Relaxed surfaces of Mn5Al (Cmmm)

Miller indices refer to the conventional cell with roughly a = 3.9 Å, b = 9.0 Å, c = 3.9 Å. A slab's termination, or an adsorbate's site, needn't be the most stable one. Unless it was free, the lattice is the bulk crystal's, which may come from another functional.

A (010) slab (3 Al and 15 Mn atoms, net moment 8.9 μB), relaxed in r2SCAN with the first 6 atoms held:
18
Lattice="3.8699 0 0 0 3.8666 0 0 0 29.137" pbc="T T F"
Mn 1.935 0 12.672
Mn 0 1.933 12.708
Mn 0 0 14.531
Mn 1.935 1.933 14.495
Mn 1.935 0 16.377
Al 0 1.933 16.465
Mn 0 0 7.041
Mn 1.935 1.933 7.276
Mn 1.935 0 9.042
Mn 0 1.933 9.034
Mn 0 0 10.841
Al 1.935 1.933 10.945
Mn 0 0 18.214
Mn 1.935 1.933 18.228
Mn 0 1.933 19.967
Mn 1.935 0 20.052
Mn 0 0 21.904
Al 1.935 1.933 21.885
